Relaxed structures from a DFT study of Mo on Si's site in free-standing monolayer MoSi2N4

They can include metastable forms and reference structures, such as a clean host or a free molecule. Learned potentials proposed many of the starting structures, and made any amorphous part.

A slab (Mo37N144Si71, charge -2, net moment 2 μB), relaxed in r2SCAN+rVV10:
252
Lattice="17.3378 0 0 -8.6689 15.015 0 0 0 23" pbc="T T F"
N 1.446 0.833 7.89
N 4.331 0.834 7.891
N 7.221 0.834 7.881
N 10.113 0.834 7.881
N 13.001 0.833 7.881
N 15.891 0.834 7.892
N -0.001 3.338 7.892
N 2.884 3.335 7.897
N 5.773 3.336 7.881
N 8.667 3.336 7.873
N 11.56 3.337 7.881
N 14.448 3.337 7.887
N -1.445 5.842 7.881
N 1.441 5.836 7.892
N 4.329 5.837 7.881
N 7.221 5.839 7.867
N 10.113 5.84 7.868
N 13.004 5.838 7.881
N -2.89 8.342 7.881
N -0.001 8.34 7.888
N 2.887 8.34 7.882
N 5.777 8.343 7.872
N 8.667 8.345 7.867
N 11.558 8.344 7.873
N -4.336 10.847 7.882
N -1.446 10.844 7.885
N 1.445 10.844 7.885
N 4.334 10.847 7.882
N 7.224 10.85 7.881
N 10.112 10.85 7.881
N -5.781 13.35 7.891
N -2.892 13.348 7.887
N -0.001 13.347 7.884
N 2.89 13.348 7.887
N 5.78 13.351 7.892
N 8.667 13.352 7.896
Si 0 1.668 8.402
Si 2.886 1.667 8.409
Si 5.776 1.668 8.396
Si 8.668 1.668 8.387
Si 11.559 1.668 8.395
Si 14.445 1.668 8.4
Si -1.447 4.173 8.4
Si 1.44 4.169 8.414
Si 4.329 4.169 8.399
Si 7.221 4.17 8.381
Si 10.114 4.171 8.383
Si 13.004 4.17 8.401
Si -2.89 6.673 8.395
Si -0.003 6.671 8.404
Si 2.885 6.671 8.397
Si 5.776 6.673 8.381
Si 8.667 6.674 8.375
Si 11.558 6.673 8.383
Si -4.335 9.177 8.388
Si -1.446 9.175 8.395
Si 1.443 9.175 8.396
Si 4.332 9.177 8.386
Si 7.223 9.179 8.381
Si 10.112 9.179 8.381
Si -5.781 11.681 8.396
Si -2.891 11.679 8.395
Si -0.001 11.679 8.395
Si 2.889 11.68 8.395
Si 5.779 11.683 8.396
Si 8.668 11.684 8.399
Si -7.225 14.184 8.409
Si -4.337 14.182 8.404
Si -1.446 14.181 8.395
Si 1.445 14.182 8.395
Si 4.335 14.184 8.404
Si 7.223 14.185 8.414
N 0.009 1.663 10.121
N 2.89 1.666 10.138
N 5.777 1.667 10.123
N 8.668 1.667 10.114
N 11.559 1.669 10.121
N 14.431 1.662 10.123
N -1.448 4.188 10.123
N 1.442 4.171 10.143
N 4.326 4.168 10.127
N 7.22 4.171 10.108
N 10.112 4.173 10.109
N 13.003 4.171 10.128
N -2.89 6.672 10.122
N -0.002 6.668 10.131
N 2.885 6.669 10.123
N 5.776 6.673 10.108
N 8.665 6.675 10.102
N 11.556 6.674 10.11
N -4.333 9.177 10.114
N -1.445 9.174 10.123
N 1.442 9.175 10.123
N 4.331 9.178 10.113
N 7.223 9.179 10.107
N 10.112 9.179 10.108
N -5.779 11.681 10.123
N -2.889 11.679 10.122
N 0 11.678 10.123
N 2.889 11.681 10.123
N 5.78 11.684 10.123
N 8.667 11.686 10.127
N -7.222 14.181 10.137
N -4.337 14.182 10.132
N -1.445 14.18 10.122
N 1.446 14.181 10.123
N 4.338 14.185 10.131
N 7.222 14.183 10.142
Mo 15.877 2.511 11.334
Mo 8.665 5.008 11.349
Mo 7.222 7.509 11.349
Mo 10.109 7.509 11.349
Mo 2.889 0 11.39
Mo 5.781 0 11.371
Mo 8.67 0.001 11.365
Mo 11.56 0.004 11.371
Mo 14.448 0.009 11.392
Mo 1.451 2.502 11.385
Mo 4.335 2.5 11.378
Mo 7.225 2.504 11.357
Mo 10.112 2.505 11.358
Mo 13.001 2.503 11.379
Mo -2.891 5.006 11.38
Mo -0.008 5 11.392
Mo 2.885 5.004 11.383
Mo 5.777 5.006 11.357
Mo 11.555 5.007 11.361
Mo -1.447 7.504 11.372
Mo 1.442 7.506 11.371
Mo 4.334 7.508 11.355
Mo 13 7.507 11.358
Mo -2.89 10.008 11.365
Mo -0.001 10.009 11.369
Mo 2.888 10.011 11.365
Mo 5.778 10.01 11.355
Mo 8.667 10.012 11.357
Mo 11.558 10.008 11.358
Mo -7.222 12.513 11.378
Mo -4.334 12.511 11.371
Mo -1.444 12.512 11.368
Mo 1.445 12.514 11.369
Mo 4.334 12.516 11.371
Mo 7.222 12.516 11.382
Mo -8.666 15.009 11.385
N -0.017 1.678 12.552
N 2.897 1.666 12.642
N 5.794 1.672 12.608
N 8.67 1.673 12.603
N 11.547 1.676 12.607
N 14.457 1.686 12.626
N -1.456 4.154 12.627
N 4.344 4.174 12.612
N 7.225 4.176 12.596
N 10.101 4.179 12.595
N 12.989 4.179 12.628
N -2.902 6.679 12.608
N -0.003 6.673 12.621
N 2.9 6.684 12.606
N 5.782 6.676 12.596
N 8.664 6.676 12.592
N 11.545 6.681 12.595
N -4.338 9.172 12.603
N -1.447 9.175 12.612
N 1.444 9.176 12.613
N 4.337 9.174 12.6
N 7.223 9.172 12.596
N 10.109 9.172 12.596
N -5.775 11.663 12.608
N -2.887 11.675 12.612
N 0 11.678 12.613
N 2.889 11.678 12.613
N 5.775 11.664 12.606
N 8.67 11.668 12.612
N -7.219 14.175 12.642
N -4.327 14.177 12.622
N -1.441 14.181 12.612
N 1.444 14.183 12.612
N 4.333 14.183 12.62
N 1.442 4.17 12.659
N 7.223 14.183 12.659
Si 5.807 1.666 14.343
Si 8.683 1.669 14.338
Si 11.577 1.675 14.349
Si 4.345 4.167 14.347
Si 7.224 4.173 14.329
Si 10.095 4.175 14.328
Si -2.886 6.653 14.35
Si 2.904 6.698 14.339
Si 5.781 6.675 14.329
Si 8.664 6.676 14.324
Si 11.545 6.687 14.328
Si -4.328 9.163 14.338
Si -1.445 9.164 14.349
Si 1.439 9.17 14.348
Si 4.333 9.176 14.333
Si 7.224 9.173 14.329
Si 10.112 9.174 14.329
Si -5.764 11.656 14.343
Si -2.882 11.671 14.347
Si 0.004 11.676 14.347
Si 2.891 11.686 14.348
Si 5.764 11.653 14.338
Si 8.678 11.671 14.347
Si -1.434 14.178 14.347
Si 1.455 14.186 14.348
Si 2.907 1.635 14.409
Mo -0.194 1.778 14.441
Si 14.585 1.769 14.421
Si -1.463 4 14.422
Si 1.485 4.22 14.43
Si 12.952 4.2 14.382
Si -0.026 6.641 14.367
Si 7.201 14.121 14.429
Si -7.187 14.184 14.409
Si -4.324 14.175 14.364
Si 4.349 14.219 14.367
N 7.249 0.831 14.843
N 10.115 0.838 14.842
N 13.003 0.867 14.829
N 5.798 3.339 14.84
N 8.658 3.34 14.835
N 11.505 3.347 14.84
N -1.473 5.822 14.829
N 4.346 5.847 14.836
N 7.225 5.843 14.831
N 10.1 5.847 14.828
N 12.968 5.88 14.841
N -2.892 8.338 14.842
N -0.003 8.337 14.848
N 5.781 8.341 14.832
N 8.666 8.339 14.831
N 11.55 8.349 14.835
N 2.899 8.359 14.844
N -4.32 10.824 14.844
N -1.438 10.838 14.848
N 1.446 10.843 14.848
N 4.324 10.827 14.844
N 7.223 10.83 14.836
N 10.121 10.827 14.84
N 0.009 13.344 14.847
N 2.892 13.351 14.848
N 4.405 0.826 14.852
N 2.933 3.338 14.869
N 1.483 5.909 14.853
N -5.737 13.29 14.852
N -2.87 13.335 14.85
N 5.737 13.278 14.853
N 8.689 13.308 14.869
N 1.653 0.715 15.017
N 14.304 3.419 15.003
N 15.679 0.617 15.131
N 0.081 3.627 15.133

A slab (Mo37N144Si71, charge -2, net moment 2 μB), relaxed in HSE06:
252
Lattice="17.2989 0 0 -8.6494 14.9813 0 0 0 23" pbc="T T F"
N 1.441 0.831 7.936
N 4.323 0.832 7.927
N 7.206 0.832 7.922
N 10.092 0.832 7.922
N 12.976 0.833 7.93
N 15.856 0.832 7.932
N -0.001 3.33 7.936
N 2.88 3.328 7.933
N 5.763 3.329 7.923
N 8.649 3.329 7.916
N 11.536 3.329 7.924
N 14.419 3.328 7.936
N -1.441 5.823 7.933
N 1.44 5.825 7.927
N 4.322 5.824 7.923
N 7.207 5.826 7.913
N 10.092 5.826 7.913
N 12.976 5.824 7.924
N -2.883 8.321 7.924
N -0.001 8.321 7.928
N 2.882 8.322 7.922
N 5.766 8.323 7.916
N 8.649 8.324 7.913
N 11.533 8.324 7.917
N -4.326 10.822 7.924
N -1.442 10.82 7.925
N 1.441 10.82 7.924
N 4.325 10.822 7.922
N 7.209 10.823 7.924
N 10.09 10.823 7.924
N -5.768 13.32 7.933
N -2.886 13.318 7.928
N -0.001 13.317 7.924
N 2.885 13.318 7.927
N 5.767 13.319 7.931
N 8.65 13.32 7.936
Si -0.001 1.664 8.447
Si 2.883 1.664 8.447
Si 5.764 1.664 8.438
Si 8.649 1.665 8.431
Si 11.534 1.665 8.438
Si 14.417 1.664 8.45
Si 1.44 4.162 8.447
Si 4.322 4.16 8.442
Si 7.206 4.162 8.429
Si 10.092 4.162 8.428
Si 12.977 4.161 8.443
Si -2.882 6.657 8.441
Si 0 6.656 8.446
Si 2.881 6.657 8.438
Si 5.765 6.658 8.429
Si 8.649 6.659 8.424
Si 11.533 6.658 8.429
Si -4.325 9.156 8.432
Si -1.442 9.154 8.438
Si 1.441 9.154 8.437
Si 4.324 9.155 8.431
Si 7.208 9.156 8.429
Si 10.091 9.157 8.429
Si -5.768 11.655 8.441
Si -2.884 11.653 8.438
Si 0 11.652 8.437
Si 2.883 11.653 8.437
Si 5.767 11.654 8.438
Si 8.65 11.655 8.443
Si -1.443 14.15 8.437
Si 1.442 14.149 8.437
Si -4.327 14.151 8.446
Si 4.326 14.15 8.445
Si 7.207 14.151 8.45
Si -1.441 4.161 8.454
Si -7.208 14.151 8.454
N -0.005 1.662 10.169
N 2.888 1.659 10.173
N 5.763 1.663 10.164
N 8.65 1.665 10.157
N 11.532 1.665 10.164
N 14.415 1.662 10.177
N -1.443 4.163 10.183
N 1.439 4.169 10.173
N 4.321 4.16 10.17
N 7.204 4.164 10.155
N 10.092 4.161 10.155
N 12.981 4.162 10.17
N -2.881 6.654 10.167
N 0.001 6.655 10.173
N 2.879 6.657 10.165
N 5.766 6.655 10.155
N 8.651 6.66 10.151
N 11.531 6.658 10.155
N -4.323 9.157 10.158
N -1.443 9.155 10.165
N 1.441 9.152 10.164
N 4.325 9.157 10.157
N 7.207 9.157 10.155
N 10.09 9.154 10.155
N -5.77 11.656 10.167
N -2.884 11.652 10.165
N 0.001 11.653 10.164
N 2.881 11.654 10.164
N 5.767 11.652 10.164
N 8.652 11.659 10.17
N -7.207 14.148 10.183
N -1.445 14.15 10.164
N 1.442 14.147 10.164
N 7.205 14.15 10.177
N -4.327 14.152 10.173
N 4.328 14.152 10.172
Mo 2.882 0.002 11.416
Mo 5.766 0.001 11.397
Mo 8.649 0.001 11.391
Mo 11.531 0.001 11.396
Mo 14.415 0 11.411
Mo 1.449 2.501 11.383
Mo 4.324 2.496 11.405
Mo 7.208 2.499 11.385
Mo 10.089 2.499 11.385
Mo 12.972 2.496 11.403
Mo 15.85 2.498 11.41
Mo -2.882 4.994 11.409
Mo 0 4.992 11.416
Mo 2.882 4.995 11.405
Mo 5.765 4.994 11.389
Mo 8.649 4.996 11.382
Mo 11.532 4.995 11.388
Mo -1.442 7.491 11.398
Mo 1.442 7.49 11.397
Mo 4.326 7.491 11.385
Mo 7.209 7.49 11.382
Mo 10.09 7.49 11.382
Mo 12.972 7.491 11.386
Mo -2.884 9.988 11.392
Mo 0 9.987 11.394
Mo 2.883 9.987 11.391
Mo 5.767 9.985 11.385
Mo 8.65 9.987 11.388
Mo 11.531 9.986 11.386
Mo -7.207 12.486 11.409
Mo -4.325 12.485 11.398
Mo -1.442 12.485 11.394
Mo 1.441 12.485 11.394
Mo 4.324 12.483 11.396
Mo 7.206 12.484 11.403
Mo 8.647 14.975 11.411
N 0.013 1.673 12.578
N 2.876 1.668 12.646
N 5.778 1.668 12.619
N 8.65 1.67 12.615
N 11.517 1.67 12.619
N 14.406 1.662 12.646
N 1.44 4.154 12.646
N 4.331 4.166 12.631
N 7.21 4.166 12.613
N 10.088 4.163 12.613
N 12.968 4.165 12.626
N -2.893 6.667 12.621
N 0.001 6.664 12.632
N 2.892 6.667 12.619
N 5.771 6.659 12.613
N 8.651 6.66 12.611
N 11.527 6.661 12.614
N 10.09 9.149 12.614
N -4.327 9.155 12.615
N -1.445 9.158 12.624
N 1.443 9.155 12.623
N 4.329 9.154 12.615
N 7.207 9.152 12.613
N -5.765 11.639 12.621
N -2.882 11.649 12.624
N 5.763 11.637 12.619
N 8.649 11.646 12.626
N 0.001 11.654 12.623
N 2.88 11.651 12.623
N -4.319 14.148 12.632
N 1.439 14.148 12.623
N 4.321 14.147 12.631
N 7.2 14.142 12.646
N -1.441 14.151 12.623
N -1.441 4.166 12.664
N -7.204 14.148 12.664
Si 8.646 1.667 14.345
Si 11.505 1.666 14.35
Si 7.213 4.165 14.342
Si 10.088 4.165 14.343
Si 5.772 6.662 14.343
Si 8.65 6.659 14.34
Si 11.528 6.659 14.343
Si -4.326 9.155 14.345
Si 4.325 9.152 14.345
Si 7.209 9.152 14.343
Si 10.089 9.152 14.343
Si 5.753 11.628 14.35
Si 14.379 1.639 14.398
Si 2.884 1.669 14.405
Si 5.783 1.668 14.35
Si -1.463 4.218 14.42
Si 1.446 4.16 14.405
Si 4.337 4.169 14.368
Si 12.969 4.161 14.358
Si -2.899 6.684 14.35
Si 0.008 6.664 14.369
Si 2.894 6.671 14.35
Si -1.441 9.159 14.355
Si 1.443 9.157 14.354
Si -5.752 11.626 14.35
Si 2.879 11.649 14.354
Si 8.646 11.648 14.358
Si -2.88 11.652 14.355
Si 0 11.652 14.354
Si -7.17 14.102 14.42
Si -1.439 14.15 14.354
Si 1.436 14.148 14.354
Si 4.315 14.144 14.368
Si 7.167 14.131 14.399
Si -4.316 14.153 14.369
Mo 0.097 1.721 14.481
N 4.375 0.837 14.856
N 7.22 0.833 14.858
N 10.071 0.831 14.858
N 12.905 0.827 14.866
N 5.787 3.335 14.857
N 8.651 3.333 14.852
N 11.519 3.333 14.856
N 14.394 3.334 14.88
N 2.925 3.354 14.915
N 4.339 5.842 14.857
N 7.213 5.83 14.851
N 10.088 5.829 14.852
N 12.964 5.834 14.856
N -1.472 5.896 14.872
N 1.47 5.868 14.856
N -2.891 8.341 14.861
N 0.002 8.336 14.865
N 2.889 8.334 14.858
N 5.77 8.323 14.852
N 8.65 8.319 14.852
N 11.53 8.322 14.852
N -4.313 10.805 14.861
N -1.439 10.822 14.863
N 1.439 10.82 14.862
N 4.313 10.804 14.859
N 7.204 10.806 14.856
N 10.093 10.808 14.856
N -5.721 13.256 14.872
N -2.871 13.312 14.865
N -0.001 13.315 14.862
N 2.868 13.308 14.864
N 5.727 13.261 14.867
N 8.642 13.296 14.88
N 15.642 0.708 14.998
N 1.675 0.671 15.087
N -0.023 3.612 15.087

A slab (Mo37N144Si71, charge +1, net moment 3 μB), relaxed in HSE06:
252
Lattice="17.2989 0 0 -8.6494 14.9813 0 0 0 23" pbc="T T F"
N 1.442 0.832 7.987
N 4.323 0.832 7.984
N 7.207 0.832 7.978
N 10.092 0.832 7.978
N 12.975 0.832 7.984
N 15.857 0.832 7.987
N 0 3.33 7.987
N 2.881 3.328 7.987
N 5.764 3.329 7.979
N 8.649 3.329 7.974
N 11.534 3.329 7.979
N 14.417 3.328 7.987
N -1.441 5.825 7.984
N 1.441 5.825 7.984
N 4.323 5.825 7.979
N 7.207 5.826 7.972
N 10.091 5.826 7.972
N 12.975 5.825 7.979
N -2.883 8.322 7.978
N 0 8.321 7.981
N 2.882 8.322 7.978
N 5.766 8.323 7.974
N 8.649 8.323 7.972
N 11.532 8.323 7.974
N -4.326 10.821 7.978
N -1.442 10.82 7.979
N 1.442 10.82 7.979
N 4.325 10.821 7.978
N 7.208 10.822 7.979
N 10.09 10.822 7.979
N -5.767 13.318 7.984
N -2.885 13.318 7.981
N 0 13.317 7.979
N 2.884 13.318 7.981
N 5.767 13.318 7.984
N 8.649 13.319 7.987
Si 0 1.665 8.474
Si 2.883 1.664 8.476
Si 5.765 1.665 8.469
Si 8.649 1.665 8.464
Si 11.533 1.665 8.469
Si 14.415 1.664 8.476
Si -1.441 4.162 8.476
Si 1.441 4.162 8.476
Si 4.324 4.161 8.472
Si 7.207 4.162 8.463
Si 10.091 4.162 8.462
Si 12.975 4.161 8.471
Si -2.883 6.658 8.469
Si 0 6.658 8.474
Si 2.883 6.658 8.469
Si 5.766 6.658 8.462
Si 8.649 6.658 8.46
Si 11.532 6.658 8.462
Si -4.325 9.155 8.464
Si -1.442 9.155 8.468
Si 1.441 9.155 8.468
Si 4.325 9.155 8.464
Si 7.208 9.155 8.462
Si 10.091 9.155 8.462
Si -5.767 11.653 8.469
Si -2.884 11.652 8.468
Si 0 11.652 8.468
Si 2.883 11.652 8.468
Si 5.766 11.653 8.469
Si 8.649 11.653 8.471
Si -7.208 14.149 8.476
Si -4.326 14.149 8.474
Si -1.442 14.149 8.468
Si 1.442 14.149 8.468
Si 4.325 14.149 8.474
Si 7.207 14.149 8.476
N 0 1.665 10.21
N 2.886 1.664 10.216
N 5.765 1.665 10.207
N 8.649 1.665 10.202
N 11.533 1.665 10.207
N 14.413 1.664 10.216
N -1.443 4.164 10.216
N 1.442 4.164 10.216
N 4.322 4.16 10.21
N 7.207 4.163 10.201
N 10.091 4.163 10.201
N 12.976 4.16 10.21
N -2.883 6.657 10.207
N 0 6.656 10.212
N 2.883 6.657 10.207
N 5.767 6.657 10.201
N 8.649 6.658 10.198
N 11.532 6.657 10.201
N -4.325 9.155 10.202
N -1.442 9.155 10.206
N 1.441 9.155 10.206
N 4.325 9.155 10.202
N 7.209 9.155 10.201
N 10.09 9.155 10.201
N -5.767 11.653 10.207
N -2.884 11.653 10.206
N 0 11.652 10.206
N 2.883 11.653 10.206
N 5.767 11.653 10.207
N 8.649 11.655 10.21
N -7.206 14.147 10.216
N -1.442 14.149 10.206
N 1.442 14.149 10.206
N 7.206 14.147 10.216
N -4.327 14.15 10.213
N 4.327 14.15 10.212
Mo 2.884 0 11.448
Mo 5.767 0.001 11.436
Mo 8.649 0.001 11.432
Mo 11.531 0.001 11.436
Mo 14.415 0 11.448
Mo 1.452 2.503 11.439
Mo 4.327 2.497 11.442
Mo 7.209 2.499 11.429
Mo 10.089 2.499 11.429
Mo 12.971 2.497 11.442
Mo 15.847 2.503 11.439
Mo -2.885 4.997 11.442
Mo 0 4.995 11.448
Mo 2.884 4.997 11.442
Mo 5.767 4.994 11.431
Mo 8.649 4.995 11.427
Mo 11.531 4.994 11.431
Mo -1.443 7.492 11.436
Mo 1.442 7.492 11.436
Mo 4.327 7.491 11.429
Mo 7.209 7.49 11.427
Mo 10.09 7.49 11.427
Mo 12.971 7.491 11.429
Mo -2.884 9.987 11.432
Mo 0 9.988 11.434
Mo 2.883 9.987 11.432
Mo 5.767 9.985 11.429
Mo 8.649 9.986 11.431
Mo 11.531 9.985 11.429
Mo -7.206 12.482 11.442
Mo -4.325 12.483 11.436
Mo -1.442 12.484 11.434
Mo 1.441 12.485 11.434
Mo 4.324 12.483 11.436
Mo 7.206 12.482 11.442
Mo 8.649 14.969 11.439
N -0.001 1.665 12.612
N 2.889 1.663 12.684
N 5.777 1.667 12.66
N 8.649 1.668 12.656
N 11.522 1.667 12.66
N 14.409 1.663 12.684
N -1.443 4.168 12.684
N 1.442 4.168 12.684
N 4.329 4.164 12.665
N 7.21 4.164 12.656
N 10.088 4.164 12.656
N 12.969 4.164 12.665
N -2.891 6.666 12.66
N 0 6.663 12.669
N 2.891 6.666 12.66
N 5.769 6.659 12.656
N 8.649 6.658 12.655
N 11.529 6.659 12.656
N -4.328 9.154 12.656
N -1.443 9.157 12.662
N 1.443 9.157 12.662
N 4.327 9.154 12.656
N 7.209 9.152 12.656
N 10.09 9.152 12.656
N -5.764 11.642 12.66
N 5.763 11.642 12.66
N 8.649 11.647 12.665
N -2.883 11.65 12.662
N 0 11.652 12.662
N 2.882 11.65 12.662
N -7.203 14.145 12.684
N -4.321 14.147 12.669
N -1.44 14.15 12.662
N 1.439 14.15 12.662
N 4.32 14.147 12.669
N 7.203 14.145 12.684
Si 2.943 1.651 14.435
Si 5.795 1.666 14.398
Si 8.649 1.667 14.395
Si 11.504 1.666 14.398
Si 14.355 1.651 14.435
Si -1.46 4.221 14.435
Si 1.46 4.221 14.435
Si 4.332 4.166 14.404
Si 7.211 4.165 14.395
Si 10.088 4.165 14.395
Si 12.967 4.165 14.404
Si -2.899 6.682 14.398
Si 0 6.679 14.41
Si 2.898 6.682 14.398
Si 5.771 6.66 14.395
Si 8.649 6.658 14.393
Si 11.528 6.659 14.395
Si -4.327 9.154 14.395
Si -1.443 9.162 14.401
Si 1.443 9.162 14.401
Si 4.326 9.154 14.395
Si 7.209 9.151 14.395
Si 10.089 9.151 14.395
Si -5.753 11.627 14.398
Si -2.878 11.648 14.401
Si 2.878 11.648 14.401
Si 5.753 11.627 14.398
Si 8.649 11.644 14.404
Si 0 11.652 14.401
Si -7.166 14.104 14.435
Si -4.307 14.139 14.41
Si -1.436 14.147 14.401
Si 1.435 14.147 14.401
Si 4.306 14.139 14.41
Si 7.166 14.104 14.435
Mo 0 1.665 14.485
N 4.385 0.822 14.898
N 7.223 0.83 14.889
N 10.075 0.83 14.889
N 12.914 0.822 14.898
N 2.892 3.334 14.902
N 5.775 3.332 14.887
N 8.649 3.331 14.884
N 11.523 3.332 14.887
N 14.407 3.334 14.902
N 4.331 5.833 14.887
N 7.21 5.828 14.884
N 10.088 5.828 14.884
N 12.967 5.833 14.887
N -1.463 5.883 14.898
N 1.463 5.884 14.898
N -2.889 8.338 14.889
N 0 8.341 14.893
N 2.889 8.338 14.889
N 5.768 8.322 14.883
N 8.649 8.32 14.884
N 11.531 8.322 14.883
N -4.315 10.808 14.889
N -1.439 10.821 14.891
N 1.439 10.822 14.891
N 4.315 10.808 14.889
N 7.205 10.811 14.887
N 10.093 10.811 14.887
N -5.728 13.269 14.898
N -2.868 13.308 14.893
N 0 13.314 14.891
N 2.868 13.308 14.893
N 5.727 13.269 14.898
N 8.649 13.307 14.902
N 1.629 0.724 15.028
N 15.669 0.724 15.028
N 0 3.547 15.028
